Relaxed structures from a DFT study of these cases:
- C on O's site with added H near the interface of amorphous SiO2 on amorphous InGaZnO4 (model 2)
- C on O's site near the interface of amorphous SiO2 on amorphous InGaZnO4 (model 2)

They can include metastable forms and reference structures, such as a clean host or a free molecule. Learned potentials proposed many of the starting structures, and made any amorphous part.

A periodic cell (CGa20In20O149Si35Zn20, net moment 2 μB), relaxed in r2SCAN:
245
Lattice="11 0 0 0 11 0 0 0 26.7144" pbc="T T T"
In 8.389 5.795 0.097
In 10.994 9.031 0.083
Zn 9.022 1.159 0.238
O 6.984 1.458 0.155
O 3.523 9.058 0.164
O 7.241 3.96 0.544
Zn 10.715 3.523 0.622
O 6.691 6.916 0.747
O 6.797 9.497 0.915
Zn 5.904 0.193 1.016
O 9.74 10.546 0.997
Ga 2.542 10.523 1.115
Zn 2.664 7.568 1.254
O 9.725 7.808 1.306
Zn 2.345 2.547 1.73
O 3.949 6.234 1.691
O 4.226 0.052 1.802
O 9.532 2.409 1.793
O 1.437 9.178 1.821
O 1.011 4.072 2.022
O 9.067 5.327 2.098
O 1.618 0.847 2.166
In 8.482 9.226 2.275
Zn 10.694 6.552 2.364
Zn 10.556 0.723 2.451
In 7.882 3.432 2.588
In 5.709 6.652 2.596
O 1.477 6.83 2.942
O 3.526 3.322 2.966
In 2.823 5.237 3.186
O 6.589 1.984 3.347
O 7.457 7.633 3.459
Ga 4.554 10.25 3.464
O 8.925 10.813 3.542
O 6.738 5.058 3.642
Ga 1.616 8.583 3.643
O 3.523 8.744 3.705
In 0.044 3.601 3.795
Ga 8.477 5.978 3.84
O 6.354 10.178 3.756
Zn 4.806 2.382 4.015
Zn 1.906 0.824 4.269
O 0.146 1.63 4.25
Ga 7.345 0.661 4.432
O 9.13 4.064 4.402
O 4.424 6.246 4.416
O 10.053 6.734 4.427
O 3.85 0.615 4.488
O 0.903 10.007 4.619
Zn 10.071 0.086 5.149
O 1.527 4.633 5.071
Zn 6.872 8.672 5.115
Ga 5.715 5.13 5.328
Ga 3.703 7.704 5.453
O 1.778 7.767 5.543
O 8.619 1.339 5.644
O 4.554 3.63 5.592
O 5.018 8.999 5.962
Ga 2.75 3.605 6.119
In 0.229 6.323 6.118
O 6.639 6.721 6.121
O 8.292 9.561 6.102
O 6.165 0.951 6.216
O 2.345 1.787 6.263
In 9.021 3.239 6.41
O 7.027 4.214 6.401
In 4.292 0.057 6.501
Ga 1.071 9.466 6.461
O 10.963 10.954 6.928
O 3.963 6.659 7.025
O 9.536 5.298 7.115
Zn 6.134 2.673 7.246
Zn 7.849 0.376 7.284
Ga 7.722 5.781 7.318
O 2.676 9.869 7.25
Ga 0.875 1.467 7.396
O 10.877 3.005 7.403
O 10.85 8.303 7.437
Zn 5.558 7.729 7.483
Ga 9.033 8.827 7.578
O 2.778 4.098 7.881
O 8.026 2.256 8.118
O 1.052 6.085 8.172
Ga 2.95 5.935 8.349
O 8.191 7.388 8.36
O 4.416 0.591 8.569
Zn 0.015 4.477 8.665
Zn 3.325 2.486 8.843
O 8.352 10.112 8.786
O 5.377 3.047 8.975
O 1.661 1.405 9.062
O 7.166 5.233 9.062
O 5.402 8.705 9.052
Ga 0.641 7.794 9.219
In 3.528 9.69 9.155
O 2.555 7.733 9.545
Ga 8.591 2.675 9.794
O 4.128 5.724 9.803
Ga 8.701 6.149 9.808
Ga 5.624 4.626 9.893
O 0.478 9.549 10.02
Zn 9.815 10.553 10.021
O 9.482 4.36 10.115
O 9.953 1.487 10.155
O 10.322 7.031 10.24
In 7.024 8.917 10.289
In 5.258 1.311 10.403
Ga 0.69 1.973 10.491
O 3.672 2.608 10.825
O 1.054 3.799 10.772
O 3.484 10.57 11.041
O 7.326 2.116 11.062
Ga 3.684 7.068 11.118
O 7.873 7.095 11.179
O 6.078 10.592 11.302
O 8.717 9.704 11.521
Ga 2.746 3.909 11.623
O 5.843 4.721 11.73
In 1.561 10.084 11.716
Zn 10.591 4.664 11.845
O 5.294 7.84 11.855
O 0.921 1.07 12.059
O 2.958 5.678 12.225
In 9.647 7.91 12.254
O 2.703 8.253 12.278
In 7.618 0.376 12.416
Zn 6.865 3.351 12.609
In 4.397 9.632 12.739
O 10.781 6.261 12.845
In 6.677 6.378 12.756
Zn 1.459 7.029 13.165
O 0.294 9.037 13.283
O 2.612 3.398 13.395
O 10.336 3.36 13.445
O 8.091 4.68 13.368
O 6.149 1.806 13.45
O 8.978 0.706 13.816
In 0.983 2.064 13.846
O 2.425 10.487 13.782
O 8.179 7.505 13.861
In 3.455 5.066 14.246
O 5.586 10.457 14.196
Si 9.19 4.042 14.411
O 5.268 6.211 14.397
Si 1.125 9.839 14.464
Si 5.596 0.981 14.742
O 0.158 0.057 14.976
O 2.162 6.483 15.092
Si 9.515 10.974 15.116
O 4.14 1.52 15.232
O 8.293 3.021 15.324
O 8.957 9.484 15.304
Si 8.16 8.092 15.37
O 4.007 8.23 15.611
O 1.634 2.491 15.698
C 9.951 5.037 15.736
Si 5.285 7.236 15.69
O 1.417 8.9 15.738
O 6.584 8.151 15.775
O 6.59 1.18 16.025
Si 3.155 2.419 16.124
O 3.893 3.981 16.141
Si 2.504 7.758 16.057
Si 7.99 1.888 16.436
O 9.177 0.795 16.457
O 8.831 7.285 16.587
O 5.084 6.23 16.944
Si 9.432 5.93 17.229
Si 4.669 4.744 17.412
O 2.512 7.54 17.647
O 3.146 1.981 17.665
O 5.958 3.919 17.837
O 8.027 2.486 17.935
O 8.267 5.14 18.045
O 10.561 6.33 18.309
O 0.739 0.831 18.433
Si 7.426 3.853 18.53
O 3.66 4.822 18.645
Si 2.017 1.814 18.802
Si 2.615 7.949 19.213
O 1.408 3.231 19.29
O 9.879 9.808 19.318
O 3.024 9.49 19.461
Si 10.862 0.096 19.598
Si 10.912 6.624 19.861
O 1.212 7.572 19.9
O 2.905 1.118 19.97
O 3.728 7.063 19.961
O 7.36 3.791 20.14
Si 3.846 5.471 20.128
O 9.933 1.184 20.386
Si 2.581 10.639 20.529
O 0.169 5.191 20.594
O 9.766 7.498 20.61
O 0.983 10.545 20.643
Si 1.303 4.03 20.697
O 5.309 5.25 20.699
Si 9.325 9.051 20.69
O 2.707 4.78 21.035
O 7.73 9.104 21.024
Si 6.506 4.423 21.37
Si 9.401 0.661 21.837
O 1.048 2.898 21.823
O 9.851 10.06 21.902
O 7.78 0.594 21.951
O 3.218 10.513 21.978
O 7.373 5.436 22.25
O 5.836 3.253 22.255
Si 7.257 10.063 22.276
O 5.668 9.909 22.36
O 10.046 1.606 22.97
Si 4.402 10.63 23.046
Si 0.491 2.309 23.212
O 4.864 1.123 23.432
O 9.637 5.012 23.421
O 8.773 7.418 23.38
Si 8.26 5.878 23.528
Si 5.295 2.655 23.635
O 7.861 9.771 23.761
O 1.39 1.235 24.047
O 3.943 3.393 24.201
O 0.509 3.52 24.265
O 0.944 6.043 24.298
Si 8.867 8.668 24.408
O 3.865 9.922 24.383
Si 10.789 4.926 24.524
O 6.458 2.849 24.759
O 3.229 7.356 24.826
O 7.55 5.627 24.928
O 10.317 9.144 24.855
Si 2.06 6.394 25.415
Si 3.999 8.675 25.389
O 5.586 8.356 25.457
Si 1.208 1.277 25.674
Si 3.458 3.54 25.737
O 8.158 8.178 25.813
O 2.745 4.974 25.94
O 10.234 4.935 26.069
O 10.785 1.843 26.204
O 2.382 2.373 26.272
O 1.534 10.816 26.274
Si 6.369 2.921 26.381
O 1.304 7.166 26.616
Si 6.731 8.267 26.562
O 4.762 3.19 26.681

A periodic cell (CGa20In20O149Si35Zn20), relaxed in r2SCAN:
245
Lattice="11 0 0 0 11 0 0 0 26.7144" pbc="T T T"
In 10.989 9.024 0.047
O 6.991 1.471 0.138
In 8.425 5.832 0.126
O 3.501 9.028 0.139
Zn 9.026 1.145 0.224
O 7.239 3.976 0.544
Zn 10.725 3.506 0.609
O 6.702 6.934 0.755
O 6.775 9.503 0.908
Zn 5.902 0.211 0.985
O 9.739 10.523 0.98
Ga 2.544 10.497 1.095
Zn 2.659 7.534 1.232
O 9.716 7.766 1.251
Zn 2.359 2.53 1.725
O 3.961 6.224 1.704
O 4.234 0.019 1.781
O 9.544 2.387 1.781
O 1.438 9.155 1.812
O 1.03 4.052 2.006
O 1.629 0.825 2.145
O 9.092 5.314 2.101
In 8.478 9.2 2.244
Zn 10.565 0.7 2.435
Zn 10.71 6.559 2.357
In 7.897 3.425 2.566
In 5.724 6.653 2.604
O 1.493 6.818 2.947
O 3.526 3.293 2.989
In 2.842 5.22 3.19
O 6.612 1.96 3.315
Ga 4.581 10.226 3.444
O 7.481 7.621 3.463
O 8.953 10.77 3.529
O 6.758 5.053 3.649
Ga 1.651 8.573 3.634
O 3.556 8.718 3.709
In 0.067 3.572 3.783
Ga 8.505 5.963 3.838
O 6.378 10.148 3.765
Zn 4.839 2.361 4.004
Zn 1.934 0.796 4.241
O 0.17 1.599 4.238
Ga 7.376 0.637 4.393
O 9.146 4.042 4.373
O 4.451 6.228 4.448
O 10.075 6.742 4.415
O 3.878 0.594 4.464
O 0.95 9.982 4.633
Zn 10.103 0.044 5.135
O 1.56 4.615 5.06
Zn 6.913 8.657 5.135
Ga 5.761 5.129 5.341
Ga 3.74 7.686 5.475
O 8.64 1.3 5.615
O 4.611 3.604 5.603
O 1.818 7.752 5.565
O 5.042 8.984 5.982
Ga 2.787 3.566 6.081
In 0.273 6.318 6.09
O 8.335 9.546 6.135
O 6.18 0.957 6.196
O 6.685 6.743 6.161
O 2.39 1.747 6.25
In 9.027 3.201 6.362
O 7.074 4.238 6.421
In 4.316 0.061 6.488
Ga 1.134 9.442 6.485
O 10.981 10.908 6.925
O 9.602 5.25 7.029
O 3.98 6.652 7.083
Zn 6.13 2.69 7.216
Zn 7.841 0.361 7.255
O 10.9 2.94 7.319
Ga 7.809 5.803 7.319
O 2.72 9.893 7.285
Ga 0.908 1.418 7.371
Zn 5.577 7.724 7.51
O 10.948 8.313 7.539
Ga 9.142 8.874 7.605
O 2.779 4.053 7.846
O 8.023 2.239 8.092
O 1.071 6.085 8.238
Ga 2.952 5.861 8.354
O 8.47 7.339 8.36
Zn 0.013 4.448 8.496
O 4.495 0.638 8.573
Zn 3.349 2.447 8.811
O 8.373 10.125 8.805
O 1.699 1.325 9.038
O 5.418 3.143 8.955
O 7.108 5.408 9.069
O 5.444 8.724 9.066
In 3.595 9.751 9.184
Ga 0.657 7.746 9.329
O 2.553 7.834 9.631
Ga 8.631 2.692 9.745
O 9.486 4.402 9.938
Ga 5.612 4.716 9.893
O 3.992 5.667 9.91
Ga 8.698 6.186 9.856
O 10.035 1.56 10.066
Zn 9.78 10.662 10.083
In 7.029 9.091 10.3
O 0.249 9.393 10.267
In 5.377 1.456 10.372
Ga 0.775 2.018 10.447
O 1.209 3.842 10.611
O 10.498 6.795 10.555
O 3.688 2.597 10.783
O 7.404 2.195 11.066
O 7.914 7.283 11.138
O 3.439 10.57 11.075
Ga 3.581 7.161 11.182
O 6.047 10.711 11.324
Zn 10.822 4.937 11.434
Ga 2.881 4.016 11.529
O 8.675 9.88 11.595
O 5.834 4.813 11.734
In 1.537 10.108 11.752
O 5.219 7.93 11.895
O 0.903 1.123 12.039
O 2.804 5.77 12.258
In 9.63 8.098 12.281
O 2.634 8.306 12.396
In 7.544 0.465 12.555
Zn 7.071 3.528 12.562
In 6.667 6.524 12.697
In 4.384 9.757 12.807
O 8.274 4.977 13.013
O 10.593 3.763 13.116
O 2.795 3.431 13.308
O 10.561 6.293 13.286
Zn 1.395 7.103 13.345
O 6.186 2.087 13.444
O 0.279 9.033 13.392
In 1.014 2.294 13.708
O 8.12 7.768 13.814
O 2.414 10.558 13.806
O 8.99 0.891 13.872
Si 9.701 4.948 13.865
O 5.745 10.706 14.144
In 3.528 5.114 14.218
O 5.358 6.229 14.415
Si 1.131 9.909 14.528
Si 5.693 1.238 14.739
O 0.143 0.088 15.035
O 2.217 6.52 15.118
Si 9.51 0.144 15.182
O 4.201 1.602 15.257
Si 8.21 8.211 15.377
O 8.848 9.689 15.427
O 1.638 2.555 15.584
O 8.472 3.514 15.585
C 9.342 4.65 15.635
O 4.102 8.252 15.596
Si 5.36 7.225 15.733
O 1.514 8.959 15.773
O 6.675 8.106 15.914
O 6.728 1.557 15.963
Si 3.134 2.469 16.09
Si 2.594 7.805 16.067
O 3.844 4.032 16.164
O 9.098 7.285 16.35
O 9.253 1.066 16.479
Si 8.117 2.209 16.509
O 5.081 6.219 16.967
Si 9.253 5.813 17.055
Si 4.594 4.765 17.462
O 3.053 1.977 17.61
O 2.629 7.554 17.642
O 5.824 3.883 17.959
O 7.969 5.357 17.972
O 8.066 2.678 18.052
O 10.425 6.08 18.17
O 0.684 0.788 18.402
Si 7.322 4.005 18.581
O 3.559 4.895 18.668
Si 1.948 1.788 18.763
Si 2.524 7.935 19.212
O 1.333 3.199 19.252
O 9.829 9.78 19.263
O 2.941 9.468 19.488
Si 10.806 0.064 19.573
Si 10.777 6.53 19.687
O 1.037 7.543 19.67
O 2.854 1.103 19.922
O 3.534 7.058 20.101
O 7.339 3.98 20.189
Si 3.723 5.467 20.188
O 9.871 1.143 20.359
O 9.635 7.424 20.438
O 0.094 5.165 20.526
Si 2.521 10.645 20.53
Si 9.247 8.988 20.606
O 0.923 10.549 20.645
Si 1.202 3.985 20.663
O 5.188 5.274 20.765
O 7.654 9.056 20.965
O 2.607 4.701 21.057
Si 6.43 4.502 21.422
Si 9.349 0.592 21.801
O 0.924 2.843 21.774
O 9.78 9.979 21.837
O 7.727 0.548 21.892
O 3.168 10.567 21.979
Si 7.199 10.021 22.221
O 5.826 3.255 22.251
O 7.247 5.52 22.337
O 5.607 9.882 22.311
O 10 1.501 22.962
Si 4.374 10.629 23.029
Si 0.424 2.254 23.185
O 4.886 1.103 23.436
O 9.572 5.001 23.418
O 8.791 7.426 23.381
Si 5.295 2.644 23.63
Si 8.224 5.91 23.562
O 7.806 9.751 23.709
O 1.365 1.217 24.024
O 3.935 3.372 24.19
O 0.435 3.481 24.218
O 0.916 6.003 24.277
Si 8.846 8.698 24.385
O 3.847 9.903 24.362
Si 10.746 4.896 24.5
O 6.457 2.87 24.751
O 3.202 7.335 24.796
O 10.29 9.199 24.828
O 7.549 5.68 24.981
Si 2.036 6.368 25.387
O 5.564 8.33 25.447
Si 3.979 8.65 25.363
Si 1.203 1.258 25.653
Si 3.453 3.525 25.724
O 8.141 8.233 25.798
O 2.731 4.956 25.922
O 10.226 4.907 26.056
O 10.786 1.824 26.193
O 2.38 2.352 26.251
O 1.532 10.797 26.255
Si 6.372 2.939 26.375
Si 6.716 8.273 26.549
O 1.289 7.147 26.592
O 4.758 3.189 26.672

A periodic cell (CGa20In20O149Si35Zn20), relaxed in r2SCAN:
245
Lattice="11 0 0 0 11 0 0 0 26.7144" pbc="T T T"
In 8.399 5.792 0.102
In 0 9.029 0.085
Zn 9.03 1.157 0.242
O 6.992 1.454 0.156
O 3.529 9.046 0.17
O 7.25 3.955 0.545
Zn 10.726 3.52 0.623
O 6.7 6.91 0.753
O 6.799 9.49 0.918
Zn 5.909 0.187 1.006
O 9.745 10.542 1
Ga 2.551 10.514 1.12
Zn 2.668 7.555 1.254
O 9.734 7.805 1.309
Zn 2.358 2.541 1.73
O 3.958 6.226 1.694
O 4.236 0.046 1.803
O 9.545 2.405 1.799
O 1.445 9.171 1.826
O 1.025 4.067 2.021
O 9.08 5.324 2.099
O 1.629 0.841 2.169
In 8.488 9.223 2.276
Zn 10.705 6.552 2.367
Zn 10.567 0.717 2.454
In 7.893 3.429 2.589
In 5.718 6.649 2.6
O 1.488 6.825 2.948
O 3.535 3.313 2.971
In 2.835 5.23 3.19
O 6.603 1.981 3.351
O 7.468 7.63 3.462
Ga 4.569 10.246 3.465
O 8.94 10.806 3.547
O 6.751 5.055 3.644
Ga 1.63 8.579 3.647
O 3.539 8.739 3.708
In 0.057 3.594 3.793
Ga 8.49 5.975 3.841
O 6.37 10.173 3.759
Zn 4.821 2.378 4.017
Zn 1.922 0.819 4.269
O 0.162 1.626 4.255
Ga 7.36 0.656 4.433
O 9.144 4.061 4.4
O 4.438 6.242 4.419
O 10.064 6.735 4.428
O 3.865 0.61 4.489
O 0.921 10.002 4.625
O 1.541 4.627 5.073
Zn 6.887 8.669 5.119
Zn 10.089 0.082 5.153
Ga 5.731 5.127 5.331
Ga 3.721 7.702 5.455
O 1.794 7.764 5.547
O 8.634 1.333 5.645
O 4.569 3.626 5.595
O 5.033 8.997 5.968
Ga 2.764 3.599 6.122
In 0.246 6.32 6.114
O 6.655 6.72 6.125
O 8.305 9.561 6.11
O 6.179 0.948 6.218
O 2.368 1.78 6.271
In 9.038 3.232 6.406
O 7.044 4.211 6.4
In 4.305 0.059 6.504
Ga 1.091 9.463 6.467
O 10.98 10.949 6.934
O 3.981 6.655 7.027
O 9.558 5.288 7.103
Zn 6.149 2.671 7.245
Zn 7.861 0.371 7.285
Ga 7.745 5.778 7.313
O 2.693 9.87 7.259
Ga 0.896 1.459 7.402
O 10.896 2.994 7.396
O 10.872 8.304 7.449
Zn 5.574 7.726 7.488
Ga 9.057 8.83 7.581
O 2.789 4.096 7.883
O 8.041 2.253 8.115
O 1.066 6.086 8.171
Ga 2.963 5.935 8.348
O 8.236 7.378 8.355
O 4.441 0.585 8.575
Zn 0.039 4.47 8.645
O 8.372 10.108 8.795
Zn 3.343 2.49 8.853
O 5.388 3.046 8.973
O 1.683 1.402 9.07
O 7.179 5.24 9.056
O 5.427 8.698 9.06
Ga 0.661 7.792 9.229
In 3.554 9.686 9.161
O 2.573 7.737 9.542
Ga 8.614 2.674 9.789
O 4.137 5.727 9.803
Ga 8.719 6.152 9.803
Ga 5.635 4.632 9.879
O 0.49 9.541 10.042
Zn 9.838 10.56 10.025
O 9.978 1.492 10.149
O 9.502 4.365 10.089
O 10.362 7.004 10.269
In 7.047 8.929 10.299
In 5.275 1.305 10.41
Ga 0.713 1.977 10.498
O 3.695 2.607 10.837
O 1.088 3.807 10.755
O 3.517 10.571 11.048
O 7.35 2.111 11.054
Ga 3.701 7.069 11.123
O 7.894 7.105 11.171
O 6.108 10.595 11.317
O 8.751 9.718 11.537
Ga 2.769 3.912 11.633
O 5.85 4.734 11.713
In 1.59 10.094 11.724
Zn 10.631 4.708 11.787
O 5.311 7.845 11.866
O 0.936 1.078 12.071
O 2.979 5.68 12.233
In 9.673 7.913 12.254
O 2.721 8.254 12.272
In 7.652 0.382 12.43
Zn 6.87 3.358 12.573
In 6.687 6.383 12.749
In 4.425 9.638 12.759
O 10.779 6.246 12.899
Zn 1.471 7.04 13.173
O 10.296 3.377 13.33
O 0.332 9.015 13.302
O 6.172 1.823 13.442
O 2.599 3.412 13.406
O 8.061 4.685 13.371
In 0.933 2.122 13.843
O 8.183 7.54 13.828
O 2.465 10.473 13.777
O 8.968 0.765 13.869
O 5.654 10.464 14.205
In 3.465 5.066 14.262
Si 9.233 4.104 14.359
O 5.3 6.184 14.408
Si 1.163 9.841 14.47
Si 5.656 0.994 14.745
O 0.168 0.043 14.957
O 2.19 6.508 15.087
Si 9.533 10.985 15.136
O 4.204 1.5 15.263
O 8.935 9.51 15.31
Si 8.221 8.071 15.355
O 8.44 3.139 15.461
O 4.081 8.206 15.639
O 1.657 2.377 15.685
Si 5.338 7.181 15.722
O 1.489 8.929 15.756
C 9.981 4.72 15.857
O 6.671 8.044 15.854
O 6.684 1.244 15.993
Si 3.169 2.371 16.126
O 3.867 3.954 16.149
Si 2.559 7.768 16.064
O 9.24 0.809 16.49
Si 8.073 1.917 16.48
O 9.046 7.244 16.459
O 5.101 6.163 16.959
Si 9.391 5.833 17.179
Si 4.638 4.695 17.434
O 2.553 7.524 17.648
O 3.147 1.958 17.676
O 5.891 3.824 17.889
O 8.044 2.489 17.985
O 8.129 5.157 17.952
O 10.467 6.221 18.327
O 0.737 0.798 18.443
Si 7.381 3.848 18.537
O 3.623 4.82 18.657
Si 2.012 1.788 18.807
Si 2.59 7.925 19.218
O 1.401 3.203 19.297
O 9.873 9.781 19.328
O 3.001 9.464 19.478
Si 10.857 0.068 19.609
Si 10.869 6.575 19.846
O 1.158 7.544 19.835
O 2.9 1.093 19.977
O 3.674 7.042 20.009
O 7.373 3.834 20.148
Si 3.819 5.45 20.148
O 9.926 1.157 20.394
Si 2.57 10.618 20.543
O 0.167 5.166 20.613
O 9.743 7.464 20.613
Si 1.292 3.998 20.705
O 5.292 5.244 20.7
Si 9.315 9.02 20.697
O 0.973 10.525 20.664
O 7.718 9.081 21.03
O 2.7 4.734 21.058
Si 6.5 4.44 21.379
Si 9.395 0.633 21.844
O 1.031 2.86 21.823
O 9.838 10.03 21.911
O 7.773 0.573 21.951
O 3.21 10.498 21.993
O 5.847 3.254 22.257
O 7.353 5.458 22.264
Si 7.249 10.043 22.279
O 5.66 9.893 22.363
O 10.039 1.573 22.983
Si 4.401 10.623 23.051
Si 0.481 2.284 23.218
O 4.871 1.118 23.423
O 9.627 5.003 23.424
O 8.787 7.416 23.39
Si 8.257 5.881 23.537
Si 5.303 2.649 23.633
O 7.85 9.759 23.767
O 1.391 1.222 24.054
O 3.95 3.385 24.202
O 0.498 3.505 24.26
O 0.943 6.03 24.297
Si 8.87 8.669 24.415
O 3.876 9.925 24.399
Si 10.786 4.914 24.52
O 6.465 2.842 24.759
O 3.225 7.354 24.824
O 7.55 5.63 24.938
O 10.317 9.154 24.861
Si 2.06 6.386 25.413
Si 4.003 8.667 25.393
O 5.588 8.339 25.461
Si 1.216 1.268 25.68
Si 3.466 3.535 25.736
O 8.164 8.175 25.82
O 2.751 4.968 25.937
O 10.237 4.925 26.068
O 10.795 1.837 26.212
O 2.39 2.366 26.273
O 1.542 10.808 26.282
Si 6.377 2.918 26.381
O 1.305 7.157 26.616
Si 6.735 8.258 26.565
O 4.77 3.188 26.681

A periodic cell (CGa20In20O149Si35Zn20, charge +1, net moment 1 μB), relaxed in r2SCAN:
245
Lattice="11 0 0 0 11 0 0 0 26.7144" pbc="T T T"
In 10.991 9.023 0.043
In 8.426 5.834 0.124
O 3.505 9.025 0.141
Zn 9.031 1.151 0.229
O 6.997 1.478 0.153
Zn 10.736 3.511 0.6
O 7.241 3.98 0.555
O 6.7 6.93 0.759
O 6.77 9.496 0.911
Zn 5.896 0.201 0.954
O 9.739 10.525 0.983
Ga 2.547 10.492 1.093
Zn 2.663 7.531 1.227
O 9.719 7.771 1.256
Zn 2.37 2.524 1.716
O 3.959 6.219 1.715
O 4.239 0.017 1.779
O 9.567 2.397 1.804
O 1.446 9.151 1.818
O 1.043 4.055 2.001
O 9.1 5.317 2.105
O 1.635 0.821 2.15
In 8.477 9.201 2.236
Zn 10.576 0.688 2.431
Zn 10.716 6.564 2.351
In 7.902 3.427 2.564
In 5.726 6.646 2.605
O 3.501 3.275 3.029
O 1.491 6.813 2.962
In 2.833 5.212 3.186
O 6.622 1.967 3.33
Ga 4.589 10.22 3.436
O 7.481 7.619 3.463
O 8.958 10.762 3.53
Ga 1.664 8.569 3.632
In 0.056 3.548 3.749
O 6.765 5.052 3.652
O 3.567 8.71 3.721
Ga 8.51 5.967 3.834
O 6.382 10.144 3.775
Zn 4.847 2.352 4.005
Zn 1.944 0.791 4.232
O 0.178 1.589 4.249
Ga 7.387 0.633 4.387
O 9.156 4.043 4.377
O 10.072 6.749 4.426
O 3.887 0.583 4.464
O 4.45 6.215 4.46
O 0.964 9.97 4.64
Zn 10.11 0.033 5.131
O 1.546 4.604 5.06
Zn 6.92 8.654 5.133
Ga 5.769 5.121 5.339
Ga 3.747 7.673 5.485
O 8.646 1.291 5.616
O 4.622 3.594 5.613
O 1.826 7.737 5.582
O 5.048 8.97 5.995
Ga 2.789 3.553 6.059
In 0.284 6.301 6.075
O 8.34 9.54 6.14
O 6.184 0.951 6.201
O 2.396 1.737 6.245
O 6.693 6.74 6.16
In 9.033 3.193 6.354
O 7.086 4.237 6.422
In 4.326 0.045 6.481
Ga 1.144 9.431 6.487
O 10.982 10.894 6.924
O 9.617 5.245 7.032
O 3.99 6.644 7.111
Zn 7.846 0.355 7.25
Zn 6.132 2.686 7.205
O 10.896 2.929 7.328
Ga 7.822 5.802 7.31
O 2.728 9.886 7.29
Ga 0.907 1.409 7.354
Zn 5.593 7.716 7.514
O 10.96 8.312 7.554
Ga 9.157 8.873 7.604
O 2.775 4.032 7.83
O 8.023 2.236 8.088
O 1.081 6.081 8.245
Ga 2.952 5.825 8.351
O 8.486 7.334 8.355
Zn 0.013 4.445 8.489
O 4.506 0.631 8.57
Zn 3.352 2.422 8.784
O 8.38 10.122 8.805
O 5.427 3.142 8.95
O 1.7 1.304 9.021
O 7.095 5.431 9.06
O 5.449 8.712 9.074
In 3.608 9.749 9.183
Ga 0.662 7.741 9.33
Ga 8.63 2.691 9.738
O 2.555 7.845 9.661
O 9.476 4.406 9.943
Ga 5.614 4.716 9.88
O 3.939 5.6 9.95
Ga 8.696 6.187 9.851
O 10.04 1.568 10.058
Zn 9.784 10.672 10.078
In 7.036 9.102 10.293
O 0.231 9.378 10.287
In 5.372 1.463 10.369
Ga 0.786 2.027 10.415
O 1.218 3.851 10.58
O 10.504 6.79 10.559
O 3.673 2.589 10.757
O 7.405 2.199 11.064
O 7.918 7.287 11.133
O 3.439 10.572 11.07
Ga 3.56 7.181 11.202
O 6.044 10.717 11.318
Zn 10.847 4.943 11.412
Ga 2.918 4.069 11.459
O 8.668 9.891 11.588
O 5.846 4.824 11.72
In 1.537 10.114 11.744
O 5.209 7.933 11.888
O 0.893 1.126 12.004
O 2.759 5.802 12.262
In 9.632 8.114 12.266
O 2.647 8.338 12.433
In 7.536 0.47 12.552
Zn 7.069 3.534 12.552
In 6.658 6.538 12.688
In 4.378 9.77 12.81
O 10.642 3.78 13.119
O 8.268 4.973 13.069
O 2.854 3.445 13.242
O 10.552 6.314 13.298
O 6.176 2.098 13.431
Zn 1.391 7.126 13.362
O 0.272 9.05 13.379
In 1.107 2.282 13.652
Si 9.729 4.948 13.837
O 8.105 7.779 13.789
O 2.385 10.612 13.798
O 8.954 0.874 13.898
O 5.73 10.721 14.143
In 3.513 5.118 14.21
O 5.348 6.23 14.404
Si 1.118 9.93 14.523
Si 5.677 1.257 14.73
O 0.129 0.097 15.046
O 2.206 6.518 15.125
Si 9.499 0.126 15.195
O 4.185 1.622 15.246
Si 8.194 8.2 15.356
O 8.871 9.655 15.437
O 1.643 2.63 15.537
O 8.57 3.472 15.596
O 4.091 8.254 15.58
C 9.374 4.605 15.651
Si 5.348 7.229 15.723
O 1.51 8.963 15.749
O 6.663 8.114 15.894
O 6.712 1.598 15.951
Si 3.124 2.496 16.084
Si 2.587 7.812 16.065
O 3.845 4.049 16.16
O 9.058 7.213 16.293
O 9.218 1.023 16.506
Si 8.11 2.185 16.53
O 5.083 6.229 16.962
Si 9.251 5.81 17.095
Si 4.588 4.779 17.464
O 3.013 1.986 17.591
O 2.623 7.572 17.64
O 5.814 3.888 17.956
O 7.959 5.344 17.97
O 8.054 2.679 18.058
O 10.426 6.091 18.177
O 0.663 0.798 18.403
Si 7.302 3.998 18.598
O 3.55 4.906 18.666
Si 1.928 1.795 18.764
Si 2.526 7.946 19.216
O 1.32 3.208 19.253
O 9.822 9.781 19.269
O 2.939 9.479 19.491
Si 10.796 0.069 19.58
Si 10.781 6.539 19.707
O 1.04 7.546 19.673
O 2.849 1.112 19.91
O 3.538 7.065 20.096
O 7.331 3.978 20.198
Si 3.718 5.474 20.19
O 9.86 1.147 20.366
O 9.632 7.429 20.441
O 0.085 5.168 20.531
Si 2.518 10.658 20.531
Si 9.241 8.994 20.615
O 0.92 10.56 20.645
Si 1.197 3.988 20.67
O 5.183 5.271 20.762
O 7.649 9.058 20.972
O 2.6 4.711 21.057
Si 6.42 4.504 21.434
Si 9.343 0.595 21.811
O 0.924 2.846 21.78
O 9.779 9.983 21.843
O 7.721 0.548 21.904
O 3.166 10.59 21.979
Si 7.191 10.022 22.229
O 5.819 3.256 22.262
O 7.242 5.524 22.34
O 5.6 9.883 22.315
O 9.999 1.503 22.97
Si 4.369 10.632 23.033
Si 0.422 2.254 23.191
O 9.567 4.999 23.421
O 8.791 7.425 23.386
O 4.887 1.101 23.454
Si 5.294 2.643 23.641
Si 8.221 5.91 23.566
O 7.799 9.748 23.716
O 1.366 1.219 24.031
O 3.934 3.371 24.201
O 0.433 3.48 24.227
O 0.913 6.003 24.28
Si 8.843 8.697 24.388
O 3.837 9.898 24.361
Si 10.743 4.896 24.5
O 6.456 2.872 24.763
O 3.2 7.329 24.802
O 10.285 9.204 24.831
O 7.545 5.678 24.984
Si 2.032 6.364 25.391
O 5.563 8.328 25.446
Si 3.977 8.647 25.361
Si 1.204 1.256 25.657
Si 3.452 3.526 25.733
O 8.142 8.227 25.805
O 2.725 4.954 25.934
O 10.224 4.911 26.059
O 10.788 1.824 26.204
O 2.382 2.348 26.264
O 1.528 10.794 26.261
Si 6.372 2.943 26.384
Si 6.713 8.267 26.548
O 1.287 7.145 26.599
O 4.757 3.191 26.687
